Relaxed point defects in TiSn4O10 (P-421m)

Each is one defect in a periodic cell, named by the atoms that it adds and removes. Nearby atoms may have rearranged, and its site needn't be the most stable one. Unless it was free, the lattice is the bulk crystal's, which may come from another functional.

O in place of one Sn atom (O81Sn31Ti8, charge -1, atomic moments summing to 0.9 μB), loosely relaxed in r2SCAN:
120
Lattice="9.4508 0 0 0 9.4508 0 0 0 15.7915" pbc="T T T"
Ti 9.446 2.369 0.603
O 3.349 0.95 0.703
O 8.016 0.94 0.675
Ti 4.699 2.384 0.733
O 1.421 3.794 0.694
O 6.079 3.833 0.71
O 3.301 5.673 0.71
O 7.998 5.747 0.71
Ti 4.607 6.993 0.715
Ti 0.016 7.111 0.732
O 1.428 8.478 0.705
O 6.153 8.531 0.736
O 0.907 1.459 2.246
O 0.892 6.188 2.246
Sn 2.363 0.023 2.26
Sn 7.124 0.044 2.308
O 5.659 1.478 2.256
O 3.816 3.262 2.256
O 8.536 3.275 2.263
Sn 2.354 4.729 2.259
Sn 7.103 4.731 2.275
O 5.638 6.189 2.256
O 3.816 8.004 2.253
O 8.556 8.026 2.263
Sn 0.024 2.376 3.83
Sn 4.739 7.097 3.848
O 3.308 0.916 3.882
O 8.028 0.929 3.913
Sn 4.746 2.366 3.865
O 1.46 3.824 3.883
O 6.172 3.82 3.895
O 3.289 5.648 3.872
O 8.015 5.659 3.894
Sn 0.009 7.102 3.865
O 1.461 8.532 3.884
O 6.18 8.545 3.885
O 0.945 1.451 5.463
O 5.663 1.45 5.487
O 3.821 3.279 5.486
O 8.552 3.279 5.475
Sn 2.385 4.733 5.474
Sn 7.111 4.72 5.486
O 0.929 6.169 5.48
O 5.662 6.163 5.476
O 3.827 7.989 5.486
O 8.539 7.996 5.494
Sn 2.387 9.446 5.472
Sn 7.099 9.446 5.481
O 3.312 0.9 7.084
O 8.027 0.907 7.081
Sn 0.02 2.355 7.057
Sn 4.74 2.364 7.084
O 1.451 3.81 7.083
O 6.191 3.805 7.105
O 3.292 5.624 7.101
O 8.027 5.619 7.111
Sn 0.016 7.075 7.085
Sn 4.753 7.051 7.079
O 1.46 8.521 7.078
O 6.177 8.521 7.08
O 0.958 1.418 8.632
O 5.673 1.46 8.687
O 8.559 3.234 8.719
O 3.809 3.275 8.695
Sn 2.351 4.706 8.703
Sn 7.12 4.696 8.723
O 5.667 6.145 8.712
O 0.917 6.155 8.693
O 3.817 7.968 8.667
O 8.527 7.97 8.698
Sn 2.392 9.419 8.684
Sn 7.098 9.438 8.664
O 6.143 8.514 10.24
O 3.325 0.879 10.266
O 8.009 0.882 10.262
Sn 0.089 2.26 10.271
Sn 4.724 2.353 10.296
O 1.398 3.831 10.313
O 6.188 3.804 10.34
O 3.271 5.624 10.304
Sn 0.016 7.077 10.309
Sn 4.692 7.075 10.293
O 1.479 8.491 10.274
O 8.053 5.568 10.364
O 0.985 1.415 11.791
Sn 7.035 9.414 11.825
Sn 2.361 0.009 11.918
O 5.636 1.434 11.888
O 8.342 3.006 11.95
O 3.81 3.274 11.888
Sn 2.36 4.722 11.94
O 0.919 6.189 11.91
O 5.646 6.247 11.909
O 3.83 8.043 11.897
O 8.525 8.034 11.897
Sn 7.015 4.774 11.97
O 8.742 2.309 13.137
O 7.988 1.191 13.346
O 3.288 0.891 13.538
Sn 4.71 2.358 13.516
O 6.154 3.83 13.543
O 1.473 3.893 13.549
O 8 5.627 13.521
O 3.293 5.664 13.513
Sn 4.702 7.133 13.542
Sn 9.449 7.102 13.521
O 1.464 8.542 13.534
O 6.25 8.636 13.528
Ti 2.274 0.1 15.046
Ti 2.243 4.627 14.962
O 5.699 1.435 15.083
O 3.771 3.284 15.097
Ti 7.127 4.703 15.105
O 0.908 6.157 15.106
O 5.674 6.204 15.095
O 3.803 8.058 15.125
O 8.504 8.086 15.069
O 0.985 1.37 15.222
Ti 6.992 9.385 15.198
O 8.414 3.409 15.284

O in place of one Sn atom (O81Sn31Ti8, charge -3, atomic moments summing to 0.9 μB), loosely relaxed in r2SCAN:
120
Lattice="9.4508 0 0 0 9.4508 0 0 0 15.7915" pbc="T T T"
Ti 0.023 2.375 0.6
O 3.378 0.926 0.717
O 8.033 0.964 0.726
Ti 4.729 2.391 0.731
O 1.436 3.806 0.71
O 6.102 3.807 0.715
O 3.338 5.695 0.722
O 8.032 5.695 0.714
Ti 4.696 7.018 0.691
Ti 0.019 7.085 0.728
O 1.455 8.45 0.708
O 6.187 8.555 0.688
Sn 2.369 0.014 2.256
Sn 7.107 0.016 2.278
O 0.925 1.457 2.268
O 5.652 1.475 2.27
O 3.819 3.274 2.265
O 8.56 3.28 2.264
Sn 2.383 4.75 2.255
Sn 7.113 4.721 2.261
O 0.905 6.176 2.274
O 5.665 6.198 2.264
O 3.84 8.021 2.264
O 8.563 8.012 2.266
Sn 0.024 2.379 3.838
Sn 4.739 7.109 3.845
O 3.295 0.931 3.889
O 8.018 0.933 3.893
Sn 4.738 2.376 3.86
O 1.471 3.827 3.882
O 6.176 3.823 3.89
O 3.295 5.661 3.885
O 8.012 5.663 3.89
Sn 0.011 7.104 3.861
O 1.462 8.537 3.89
O 6.188 8.547 3.889
Sn 2.369 0.023 5.476
Sn 7.101 0.022 5.472
O 0.921 1.465 5.485
O 5.645 1.458 5.482
O 3.817 3.297 5.477
O 8.551 3.295 5.478
Sn 2.372 4.745 5.473
Sn 7.103 4.74 5.478
O 0.919 6.183 5.482
O 5.645 6.183 5.476
O 3.818 8.021 5.475
O 8.542 8.02 5.48
O 3.286 0.932 7.083
O 8.008 0.941 7.066
Sn 0.007 2.386 7.104
Sn 4.727 2.385 7.078
O 1.454 3.826 7.077
O 6.178 3.823 7.078
O 3.273 5.657 7.085
O 8.005 5.667 7.084
Sn 0.007 7.107 7.082
Sn 4.726 7.1 7.077
O 1.457 8.543 7.077
O 6.178 8.545 7.068
Sn 2.351 0.024 8.702
Sn 7.091 0.028 8.66
O 0.902 1.454 8.694
O 5.648 1.472 8.669
O 3.792 3.293 8.667
O 8.54 3.288 8.697
Sn 2.348 4.738 8.699
Sn 7.102 4.732 8.703
O 0.898 6.171 8.677
O 5.626 6.166 8.667
O 3.8 8.011 8.666
O 8.551 8.047 8.669
O 6.147 8.509 10.222
O 3.34 0.894 10.262
O 7.963 0.908 10.264
Sn 4.71 2.389 10.286
O 1.463 3.824 10.285
O 6.101 3.867 10.268
O 3.263 5.649 10.304
O 7.956 5.743 10.265
Sn 4.696 7.075 10.291
Sn 9.446 7.116 10.295
O 1.506 8.463 10.269
Sn 9.448 2.364 10.421
O 0.949 1.37 11.809
O 8.491 3.372 11.793
Sn 7.022 9.414 11.817
Sn 2.345 0.033 11.918
O 5.618 1.446 11.878
O 3.799 3.285 11.894
Sn 2.326 4.714 11.933
Sn 7.111 4.722 11.913
O 0.891 6.181 11.894
O 5.676 6.203 11.889
O 3.842 8.055 11.895
O 8.544 8.061 11.911
O 7.746 1.236 13.354
O 3.318 0.89 13.545
Sn 4.72 2.388 13.51
O 6.152 3.852 13.539
O 3.298 5.67 13.496
O 7.978 5.671 13.544
Sn 0.012 7.093 13.525
Sn 4.746 7.101 13.518
O 6.241 8.575 13.517
O 1.519 3.88 13.576
O 1.517 8.495 13.559
O 8.74 0.585 14.021
Ti 2.36 0.049 15.048
Ti 2.274 4.64 14.973
Ti 7.189 4.657 15.042
Ti 7.08 0.049 15.102
O 5.675 1.452 15.104
O 3.785 3.294 15.109
O 0.936 6.137 15.106
O 5.683 6.177 15.108
O 3.834 8.049 15.108
O 8.49 7.963 15.13
O 8.444 3.358 15.237
O 1.086 1.369 15.29

Ti in place of one O atom (O79Sn32Ti9, charge +2), loosely relaxed in r2SCAN:
120
Lattice="9.4508 0 0 0 9.4508 0 0 0 15.7915" pbc="T T T"
O 3.406 5.755 0.639
O 7.938 0.945 0.724
O 3.304 0.952 0.706
O 6.177 3.736 0.672
Ti 0.114 4.717 0.683
O 7.911 5.722 0.738
O 1.45 8.524 0.702
O 6.177 8.486 0.68
Ti 9.413 2.054 0.758
Ti 4.77 2.273 0.763
Ti 4.744 7.178 0.782
Ti 9.42 7.301 0.757
O 8.662 3.453 2.152
Sn 2.406 4.525 2.199
O 0.726 6.081 2.159
O 3.865 8.04 2.246
O 0.894 1.435 2.279
O 5.609 1.4 2.26
O 3.97 3.235 2.261
Sn 6.949 4.701 2.321
O 5.589 6.199 2.251
O 8.568 8.076 2.289
Sn 2.38 9.448 2.301
Sn 7.031 9.403 2.318
O 3.218 5.619 3.782
O 3.255 0.914 3.897
O 7.949 0.985 3.853
Sn 4.732 2.31 3.929
Sn 9.428 2.394 3.895
O 1.478 3.739 3.914
O 6.2 3.726 3.914
O 7.943 5.645 3.872
Sn 9.434 7.043 3.877
Sn 4.673 7.058 3.899
O 1.472 8.457 3.85
O 6.156 8.495 3.913
O 0.866 1.397 5.47
O 5.633 1.404 5.515
O 3.835 3.292 5.489
O 8.54 3.301 5.497
Sn 2.371 4.72 5.475
Sn 7.079 4.723 5.517
O 0.898 6.14 5.475
O 5.592 6.121 5.476
O 3.78 7.986 5.486
O 8.556 8.015 5.468
Sn 2.325 9.424 5.497
Sn 7.11 9.449 5.502
O 3.26 0.92 7.08
O 8.002 0.923 7.103
Sn 0.013 2.355 7.098
Sn 4.716 2.357 7.108
O 1.465 3.792 7.088
O 6.177 3.789 7.109
O 3.27 5.65 7.081
O 7.986 5.661 7.098
Sn 4.724 7.083 7.095
Sn 9.449 7.081 7.095
O 1.445 8.516 7.109
O 6.185 8.507 7.086
Sn 2.375 0.007 8.703
O 0.923 1.44 8.705
O 5.632 1.428 8.706
O 3.817 3.288 8.711
O 8.55 3.292 8.699
Sn 2.37 4.733 8.69
Sn 7.092 4.719 8.707
O 0.912 6.162 8.701
O 5.642 6.16 8.7
O 3.824 8.019 8.699
O 8.537 8.011 8.7
Sn 7.081 9.44 8.698
O 3.27 0.933 10.324
O 8.017 0.943 10.295
Sn 0.013 2.374 10.3
Sn 4.734 2.361 10.306
O 1.455 3.803 10.299
O 6.193 3.798 10.327
O 3.28 5.657 10.312
O 8.013 5.653 10.31
Sn 0.002 7.096 10.299
Sn 4.742 7.095 10.292
O 1.449 8.529 10.307
O 6.198 8.537 10.328
Sn 7.144 0.048 11.901
O 0.913 1.448 11.934
O 5.652 1.442 11.924
O 3.827 3.299 11.921
O 8.572 3.308 11.938
Sn 2.351 4.715 11.889
Sn 7.117 4.736 11.908
O 0.912 6.162 11.924
O 5.67 6.181 11.912
O 3.827 8.048 11.895
O 8.562 8.03 11.934
Sn 2.337 9.443 11.906
O 3.24 0.915 13.545
Sn 4.707 2.349 13.5
Sn 0.075 2.433 13.533
O 6.189 3.799 13.548
O 3.316 5.71 13.467
Sn 0.005 7.059 13.519
Sn 4.77 7.164 13.461
O 6.225 8.581 13.523
O 8.012 0.989 13.584
O 1.552 3.847 13.579
O 7.984 5.622 13.575
O 1.488 8.503 13.58
Ti 7.07 0.016 14.984
Ti 6.892 4.781 15.004
Ti 2.681 4.864 14.988
O 5.654 6.164 15.043
O 8.51 8.061 15.048
Ti 2.445 9.421 15.025
O 0.975 1.439 15.111
O 5.645 1.388 15.067
O 3.815 3.332 15.124
O 3.838 8.082 15.066
O 8.71 3.457 15.2
O 0.933 6.02 15.159

Ti in place of one O atom (O79Sn32Ti9, charge +4), loosely relaxed in r2SCAN:
120
Lattice="9.4508 0 0 0 9.4508 0 0 0 15.7915" pbc="T T T"
Ti 0.035 4.768 0.633
O 3.374 5.76 0.62
O 7.967 0.858 0.741
O 3.306 0.971 0.706
O 6.201 3.761 0.674
O 7.926 5.746 0.729
O 6.17 8.491 0.68
O 1.454 8.587 0.724
Ti 9.397 1.925 0.77
Ti 4.738 2.295 0.792
Ti 4.721 7.166 0.806
Ti 9.422 7.536 0.812
O 8.74 3.439 2.07
O 0.678 6.138 2.086
O 3.937 3.259 2.247
Sn 2.356 4.566 2.197
O 5.583 6.192 2.242
O 3.87 8.044 2.241
Sn 2.424 0.028 2.329
O 0.898 1.434 2.278
O 5.592 1.43 2.252
Sn 6.951 4.701 2.331
O 8.544 8.105 2.315
Sn 6.962 9.407 2.348
O 7.939 0.991 3.831
O 3.188 5.637 3.764
O 7.965 5.629 3.848
O 1.477 8.462 3.83
O 3.26 0.934 3.911
Sn 4.725 2.335 3.943
Sn 9.431 2.388 3.914
O 6.22 3.714 3.899
O 1.459 3.758 3.894
Sn 4.667 7.046 3.916
Sn 9.448 7.039 3.899
O 6.14 8.486 3.926
Sn 7.11 0.004 5.512
O 0.868 1.39 5.463
O 5.635 1.411 5.504
O 3.841 3.312 5.486
O 8.543 3.297 5.493
Sn 2.366 4.719 5.481
Sn 7.087 4.718 5.525
O 0.898 6.137 5.475
O 5.594 6.105 5.465
O 3.777 7.981 5.484
O 8.555 8.016 5.457
Sn 2.326 9.417 5.511
O 3.263 0.923 7.075
O 8.008 0.919 7.103
Sn 0.02 2.347 7.104
Sn 4.719 2.354 7.11
O 1.469 3.782 7.081
O 6.184 3.779 7.104
O 3.269 5.654 7.076
O 7.988 5.661 7.093
Sn 4.729 7.076 7.097
Sn 9.444 7.083 7.102
O 1.444 8.51 7.109
O 6.189 8.499 7.081
Sn 2.385 0.004 8.696
O 0.93 1.432 8.708
O 5.633 1.419 8.706
O 3.822 3.289 8.711
O 8.557 3.292 8.699
Sn 2.374 4.729 8.682
Sn 7.096 4.709 8.701
O 5.648 6.148 8.698
O 0.91 6.15 8.7
O 3.833 8.018 8.7
O 8.536 8.006 8.706
Sn 7.08 9.432 8.695
O 3.272 0.931 10.328
O 8.024 0.942 10.293
Sn 0.016 2.37 10.289
Sn 4.737 2.357 10.295
O 1.458 3.795 10.299
O 6.202 3.788 10.333
O 8.018 5.649 10.314
O 3.28 5.657 10.315
Sn 0.006 7.085 10.29
Sn 4.752 7.084 10.281
O 1.45 8.515 10.301
O 6.205 8.526 10.336
Sn 7.16 0.045 11.883
O 0.917 1.432 11.937
O 5.665 1.431 11.926
O 3.837 3.3 11.93
Sn 2.353 4.704 11.87
Sn 7.127 4.733 11.894
O 0.913 6.151 11.943
O 5.666 6.169 11.928
O 3.823 8.044 11.894
O 8.568 8.025 11.944
Sn 2.332 9.428 11.881
O 8.581 3.301 11.958
Sn 4.753 7.168 13.445
O 3.249 0.923 13.534
Sn 4.733 2.34 13.478
Sn 0.093 2.411 13.519
O 3.298 5.712 13.487
Sn 9.448 7.055 13.512
O 6.228 8.568 13.519
O 8.008 0.98 13.617
O 1.56 3.849 13.599
O 6.203 3.789 13.553
O 7.987 5.601 13.608
O 1.5 8.493 13.601
Ti 6.989 0.02 14.959
Ti 2.709 4.815 14.957
Ti 6.821 4.81 14.975
O 5.622 6.174 15.04
Ti 2.494 9.44 14.975
O 0.969 1.415 15.116
O 5.649 1.396 15.083
O 3.841 3.336 15.107
O 8.537 8.049 15.066
O 3.841 8.095 15.069
O 0.853 5.976 15.236
O 8.833 3.427 15.28

Ti in place of one O atom (O79Sn32Ti9, charge +6), loosely relaxed in r2SCAN:
120
Lattice="9.4508 0 0 0 9.4508 0 0 0 15.7915" pbc="T T T"
O 3.094 1.019 0.484
O 7.873 0.9 0.735
O 6.178 3.792 0.73
O 7.975 5.705 0.72
O 6.14 8.474 0.705
Ti 9.064 2.225 0.83
Ti 4.939 2.422 0.831
O 3.226 5.64 0.752
O 1.385 8.436 0.781
Ti 9.342 7.032 0.858
Ti 4.825 7.109 0.857
O 0.893 1.576 2.145
O 3.759 3.253 2.194
O 8.542 3.322 2.24
O 0.865 6.095 2.21
O 8.53 7.974 2.244
O 3.825 8.054 2.196
Sn 2.325 0.077 2.294
O 5.571 1.432 2.257
O 5.576 6.184 2.278
Sn 2.47 4.82 2.435
Sn 7.072 4.763 2.352
Sn 7.035 9.405 2.358
O 8.009 0.942 3.838
O 1.429 8.553 3.839
O 3.242 0.956 3.854
Sn 0.011 2.395 3.911
Sn 4.678 2.393 3.932
O 1.466 3.836 3.869
O 6.137 3.817 3.869
O 7.991 5.685 3.885
Sn 0.007 7.099 3.94
O 6.16 8.536 3.912
O 3.289 5.725 3.968
Sn 4.698 7.162 3.959
Sn 2.327 0.023 5.514
Sn 7.106 0.046 5.523
O 0.903 1.472 5.479
O 5.629 1.453 5.465
O 3.784 3.314 5.497
O 8.528 3.322 5.465
Sn 7.063 4.751 5.52
O 0.911 6.182 5.498
O 5.632 6.198 5.49
O 8.534 8.045 5.483
O 3.789 8.068 5.511
Sn 2.341 4.744 5.569
O 3.257 0.951 7.09
O 7.999 0.965 7.102
Sn 4.724 2.36 7.098
Sn 9.43 2.406 7.106
O 1.434 3.822 7.128
O 6.164 3.803 7.093
O 3.282 5.685 7.111
O 7.992 5.664 7.1
Sn 4.732 7.123 7.113
Sn 9.428 7.109 7.112
O 1.424 8.545 7.096
O 6.18 8.555 7.093
Sn 2.342 0.025 8.684
Sn 7.096 0.014 8.69
O 5.63 1.437 8.708
O 0.903 1.453 8.697
O 3.812 3.309 8.697
O 8.53 3.314 8.727
Sn 7.064 4.737 8.69
Sn 2.384 4.754 8.699
O 0.927 6.169 8.705
O 5.622 6.18 8.713
O 8.545 8.03 8.721
O 3.795 8.051 8.71
O 8.032 0.938 10.318
O 3.224 0.977 10.332
Sn 0.018 2.368 10.283
Sn 4.704 2.375 10.264
O 1.496 3.762 10.325
O 6.156 3.806 10.332
O 3.285 5.661 10.34
O 7.999 5.677 10.295
Sn 0.022 7.069 10.28
Sn 4.703 7.131 10.278
O 1.439 8.528 10.326
O 6.194 8.517 10.303
O 5.655 1.369 11.84
Sn 7.092 4.778 11.848
Sn 7.134 9.422 11.841
Sn 2.317 0.026 11.869
O 8.569 3.382 11.9
Sn 2.389 4.679 11.861
O 5.644 6.185 11.896
O 8.572 8.005 11.926
O 0.88 1.489 12.024
O 3.847 3.255 12.024
O 0.898 6.068 11.965
O 3.829 8.095 11.953
Sn 5.022 2.335 13.426
O 3.289 5.713 13.446
Sn 4.806 7.119 13.446
Sn 9.235 2.423 13.502
Sn 9.417 7.056 13.482
O 1.47 8.499 13.53
O 6.212 8.553 13.538
O 7.869 0.938 13.574
O 3.201 0.988 13.629
O 6.3 3.838 13.556
O 7.953 5.656 13.57
O 1.593 3.672 13.839
Ti 2.479 2.155 14.817
Ti 2.498 5.136 14.934
Ti 7.074 4.849 15.036
Ti 7.096 9.301 14.999
O 5.6 1.431 15.123
O 0.797 1.455 15.133
O 5.625 6.132 15.088
O 0.96 6.157 15.084
O 3.772 7.887 15.08
O 8.517 8.034 15.092
Ti 2.309 8.934 15.111
O 3.762 3.427 15.177
O 8.555 3.377 15.184

Ti in place of one O atom (O79Sn32Ti9, charge +3, atomic moments summing to 0.9 μB), loosely relaxed in r2SCAN:
120
Lattice="9.4508 0 0 0 9.4508 0 0 0 15.7915" pbc="T T T"
Ti 0.124 4.71 0.649
O 3.386 5.766 0.646
O 7.956 0.871 0.737
O 3.301 0.967 0.704
O 6.184 3.758 0.661
O 7.941 5.731 0.712
O 6.167 8.492 0.677
O 1.439 8.573 0.719
Ti 9.393 1.942 0.772
Ti 4.736 2.309 0.774
Ti 4.722 7.161 0.8
Ti 9.41 7.462 0.765
O 8.691 3.418 2.11
O 0.703 6.105 2.094
O 5.602 1.419 2.249
Sn 2.383 4.533 2.214
O 5.598 6.197 2.246
O 3.873 8.044 2.249
Sn 2.414 0.016 2.318
O 0.896 1.429 2.284
O 3.961 3.245 2.262
Sn 6.979 4.706 2.309
O 8.551 8.079 2.294
Sn 6.979 9.398 2.339
O 7.945 0.975 3.84
O 3.203 5.625 3.777
O 1.479 8.459 3.833
O 3.264 0.928 3.906
Sn 4.749 2.321 3.938
Sn 9.421 2.391 3.907
O 1.464 3.744 3.916
O 6.221 3.729 3.893
O 7.968 5.634 3.859
Sn 0.006 7.031 3.881
Sn 4.673 7.043 3.911
O 6.147 8.484 3.926
O 0.865 1.388 5.464
O 5.646 1.404 5.512
O 3.849 3.3 5.485
O 8.539 3.293 5.498
Sn 2.376 4.712 5.483
Sn 7.086 4.72 5.517
O 0.908 6.136 5.472
O 5.595 6.109 5.472
O 3.78 7.981 5.483
O 8.565 8.009 5.454
Sn 2.328 9.42 5.503
Sn 7.118 9.443 5.511
O 3.263 0.922 7.076
O 8.009 0.917 7.105
Sn 0.019 2.348 7.102
Sn 4.723 2.354 7.111
O 1.471 3.781 7.087
O 6.185 3.783 7.105
O 3.272 5.65 7.081
O 7.989 5.66 7.093
Sn 0 7.079 7.095
Sn 4.727 7.078 7.096
O 1.448 8.511 7.107
O 6.191 8.497 7.085
Sn 2.381 0.005 8.698
O 0.926 1.434 8.708
O 5.635 1.421 8.708
O 3.825 3.29 8.711
O 8.556 3.293 8.698
Sn 2.374 4.729 8.689
Sn 7.096 4.714 8.704
O 0.911 6.154 8.7
O 5.645 6.152 8.699
O 3.832 8.02 8.699
O 8.539 8.008 8.699
Sn 7.083 9.434 8.698
O 3.272 0.937 10.323
O 8.02 0.945 10.295
Sn 0.014 2.374 10.295
Sn 4.739 2.361 10.302
O 1.459 3.798 10.302
O 6.2 3.792 10.332
O 3.278 5.66 10.315
O 8.012 5.655 10.313
Sn 0.001 7.094 10.293
Sn 4.748 7.087 10.286
O 1.449 8.522 10.301
O 6.202 8.53 10.333
Sn 7.149 0.048 11.889
O 0.912 1.439 11.936
O 5.655 1.441 11.934
O 3.832 3.307 11.924
O 8.572 3.303 11.949
Sn 2.348 4.715 11.885
Sn 7.121 4.737 11.902
O 0.905 6.158 11.927
O 5.66 6.172 11.924
O 8.563 8.031 11.943
O 3.824 8.053 11.89
Sn 2.335 9.441 11.884
Sn 4.734 7.155 13.449
O 3.248 0.928 13.537
Sn 0.081 2.418 13.523
Sn 4.718 2.369 13.493
O 3.274 5.719 13.482
Sn 0.009 7.057 13.514
O 6.21 8.568 13.517
O 7.999 0.983 13.606
O 6.206 3.801 13.562
O 1.542 3.85 13.587
O 7.988 5.611 13.593
O 1.498 8.511 13.583
Ti 6.988 0.018 14.961
Ti 6.856 4.826 15
Ti 2.641 4.854 15.001
O 5.628 6.177 15.041
O 8.512 8.068 15.05
Ti 2.475 9.441 14.984
O 0.965 1.407 15.114
O 5.643 1.395 15.076
O 3.816 3.342 15.123
O 3.833 8.09 15.074
O 0.889 6.069 15.193
O 8.809 3.41 15.266

Ti in place of one O atom (O79Sn32Ti9, charge +5, atomic moments summing to 0.6 μB), loosely relaxed in r2SCAN:
120
Lattice="9.4508 0 0 0 9.4508 0 0 0 15.7915" pbc="T T T"
O 3.104 1.056 0.515
O 7.887 0.913 0.74
O 6.204 3.791 0.733
O 7.987 5.712 0.715
O 6.152 8.483 0.696
Ti 9.09 2.244 0.825
Ti 4.968 2.416 0.828
O 3.3 5.727 0.771
O 1.402 8.455 0.774
Ti 4.822 7.114 0.857
Ti 9.346 7.052 0.852
O 0.878 1.547 2.169
O 3.816 3.239 2.193
O 0.855 6.131 2.217
O 3.845 8.083 2.2
Sn 2.333 0.082 2.296
O 5.59 1.423 2.263
O 8.549 3.323 2.25
Sn 2.377 4.708 2.328
Sn 7.091 4.77 2.349
O 5.617 6.208 2.273
O 8.531 7.986 2.254
Sn 7.03 9.393 2.354
O 1.437 8.556 3.844
O 7.99 0.928 3.85
O 3.245 0.963 3.866
Sn 4.691 2.396 3.926
Sn 9.444 2.37 3.916
O 1.447 3.801 3.884
O 6.154 3.816 3.867
O 3.254 5.669 3.866
O 8.002 5.682 3.897
Sn 0.018 7.1 3.934
Sn 4.667 7.123 3.935
O 6.142 8.517 3.915
Sn 2.33 0.02 5.513
Sn 7.089 0.029 5.52
O 0.89 1.451 5.488
O 5.626 1.451 5.471
O 3.798 3.316 5.496
O 8.515 3.307 5.473
Sn 2.351 4.745 5.529
Sn 7.062 4.747 5.517
O 0.919 6.185 5.499
O 5.604 6.173 5.482
O 3.77 8.036 5.5
O 8.537 8.041 5.484
O 3.26 0.945 7.092
O 7.989 0.954 7.103
Sn 4.721 2.363 7.101
Sn 9.428 2.399 7.104
O 1.439 3.817 7.108
O 6.166 3.804 7.098
O 3.271 5.672 7.103
O 7.985 5.671 7.097
Sn 4.719 7.108 7.108
Sn 9.432 7.107 7.112
O 1.429 8.541 7.1
O 6.17 8.538 7.094
Sn 2.342 0.023 8.69
Sn 7.088 0.004 8.692
O 0.898 1.45 8.698
O 5.626 1.432 8.708
O 3.813 3.306 8.701
O 8.533 3.317 8.721
Sn 2.373 4.743 8.701
Sn 7.066 4.741 8.692
O 0.92 6.165 8.706
O 5.612 6.173 8.713
O 3.791 8.044 8.708
O 8.548 8.03 8.722
O 8.012 0.939 10.314
O 3.23 0.976 10.33
Sn 0.008 2.366 10.285
Sn 4.713 2.376 10.273
O 1.489 3.763 10.33
O 6.17 3.802 10.326
O 3.267 5.66 10.346
O 7.996 5.684 10.295
Sn 0.027 7.073 10.289
Sn 4.691 7.122 10.284
O 1.449 8.53 10.332
O 6.185 8.51 10.304
Sn 2.325 0.042 11.882
O 5.64 1.369 11.864
O 8.566 3.377 11.897
Sn 2.379 4.673 11.893
Sn 7.093 4.778 11.853
O 5.634 6.179 11.898
O 8.57 8.011 11.927
Sn 7.121 9.422 11.851
O 0.862 1.468 11.997
O 3.862 3.269 11.992
O 0.893 6.08 11.964
O 3.828 8.1 11.957
Sn 4.977 2.36 13.443
Sn 9.26 2.42 13.496
O 3.266 5.688 13.48
Sn 4.781 7.099 13.457
Sn 9.424 7.066 13.491
O 1.478 8.507 13.528
O 6.209 8.536 13.539
O 7.882 0.938 13.562
O 6.302 3.838 13.55
O 7.962 5.66 13.564
O 3.151 1.056 13.661
O 1.599 3.653 13.766
Ti 2.452 2.241 14.905
Ti 7.08 4.849 15.033
Ti 2.491 5.135 15.04
Ti 7.092 9.322 14.993
O 0.79 1.435 15.132
O 5.616 1.42 15.111
O 3.848 3.437 15.13
O 5.639 6.137 15.088
O 0.953 6.175 15.106
O 3.791 7.946 15.074
O 8.523 8.05 15.088
Ti 2.318 8.984 15.1
O 8.549 3.372 15.166
